Relaxed structures from a DFT study of the aqueous cleavage of the Si-N bond of SiH2(NH2)-NHSiH3 (a cluster model of hydrogen-rich nitride or polysilazane) by OH⁻; 3 further explicit waters

They can include metastable forms and fragments. Learned potentials proposed many of the starting structures.

The reactants' complex (15 H, 2 N, 4 O and 2 Si atoms, charge -1, singlet), relaxed in B3LYP-D4 in a continuum of water:
23
pbc="F F F"
N -1.77 -0.225 -1.465
Si -0.64 -1.528 -1.296
N 0.358 -1.269 0.086
Si 0.893 -2.453 1.232
O -0.609 2.45 -1.565
O -1.128 0.727 1.906
O 2.235 1.033 0.197
O 0.356 2.652 0.902
H -2.271 -0.179 -2.355
H -2.437 -0.084 -0.705
H 0.109 -1.548 -2.578
H -1.256 -2.866 -1.087
H 0.988 -0.447 0.033
H 1.337 -1.762 2.468
H -0.234 -3.365 1.544
H 2.031 -3.284 0.749
H -0.251 2.604 -0.641
H 1.541 1.729 0.487
H -0.582 1.514 1.589
H 2.504 1.302 -0.693
H -0.969 1.534 -1.533
H 0.582 3.474 1.36
H -0.786 -0.008 1.365

The products' complex (15 H, 2 N, 4 O and 2 Si atoms, charge -1, singlet), relaxed in B3LYP-D4 in a continuum of water:
23
pbc="F F F"
N -0.944 1.772 0.896
Si 0.774 1.464 0.862
N -2.318 -0.866 0.094
Si -1.752 -2.236 0.985
O 1.235 0.738 -0.494
O 2.44 -1.613 -0.322
O 2.776 1.982 -2.228
O -0.592 -0.326 -2.158
H -1.338 2.014 1.807
H -1.311 2.427 0.203
H 1.552 2.734 1.047
H 1.008 0.642 2.091
H -3.32 -0.815 -0.098
H -2.176 -3.473 0.282
H -0.271 -2.168 1.033
H -2.243 -2.331 2.391
H -1.974 0.055 0.415
H 1.973 -0.725 -0.371
H 1.78 -2.211 0.058
H 2.203 1.516 -1.544
H 3.675 1.934 -1.872
H 0.099 0.092 -1.573
H -1.275 -0.606 -1.505

An intermediate (15 H, 2 N, 4 O and 2 Si atoms, charge -1, singlet), relaxed in B3LYP-D4 in a continuum of water:
23
pbc="F F F"
N 0.554 -0.834 -0.933
Si 0.621 -0.382 1.132
N 1.692 0.934 0.709
Si 2.354 2.016 1.874
O -2.533 -0.46 -1.03
O -1.779 -2.921 -1.336
O -1.212 1.39 -2.276
O -1.039 -0.222 1.122
H 0.177 -0.078 -1.519
H -0.033 -1.658 -1.105
H 0.736 -0.065 2.638
H 1.177 -1.771 1.227
H 1.964 1.1 -0.259
H 1.317 2.744 2.656
H 3.167 3.027 1.144
H 3.247 1.358 2.867
H -1.069 2.104 -1.638
H 1.491 -1.056 -1.28
H -1.592 -0.323 0.28
H -1.793 0.711 -1.787
H -1.833 -3.339 -0.464
H -2.151 -1.982 -1.202
H -3.463 -0.292 -0.822

An intermediate (15 H, 2 N, 4 O and 2 Si atoms, charge -1, singlet), relaxed in B3LYP-D4 in a continuum of water:
23
pbc="F F F"
N 1.066 1.716 0.604
Si 1.312 -0.006 0.226
N 0.012 -1.178 0.381
Si -0.41 -1.919 1.869
O -1.777 1.274 -1.595
O -1.633 2.028 1.156
O 0.771 0.284 -1.518
O 0.17 -1.786 -3.124
H 1.142 2.394 -0.155
H 1.568 2.067 1.419
H 1.693 -0.275 1.732
H 2.67 -0.442 -0.265
H -0.566 -1.399 -0.428
H 0.654 -2.787 2.447
H -0.787 -0.953 2.939
H -1.597 -2.788 1.624
H -0.85 0.922 -1.613
H -1.887 1.551 -0.662
H -0.644 1.896 1.021
H -1.904 1.291 1.724
H 1.389 0.849 -2.003
H -0.787 -1.716 -3.255
H 0.396 -1.022 -2.524

An intermediate (15 H, 2 N, 4 O and 2 Si atoms, charge -1, singlet), relaxed in B3LYP-D4 in a continuum of water:
23
pbc="F F F"
N -1.349 1.574 -0.405
Si -0.668 0.633 -1.672
N -0.411 -0.914 -0.213
Si 0.522 -2.312 -0.768
O 0.729 0.064 2.196
O -1.739 0.658 2.67
O 2.511 0.984 0.489
O 1.017 0.428 -1.866
H -1.644 2.53 -0.583
H -1.516 1.283 0.557
H -1.477 -0.41 -2.372
H -0.793 1.73 -2.734
H -1.366 -1.187 0.039
H 0.086 -3.528 -0.035
H 0.289 -2.532 -2.213
H 1.953 -2.071 -0.493
H 1.034 -0.692 2.717
H -0.75 0.427 2.534
H -1.74 1.448 3.229
H 1.863 0.625 1.176
H 2.06 0.804 -0.361
H 0.018 -0.539 0.675
H 1.372 0.995 -2.567
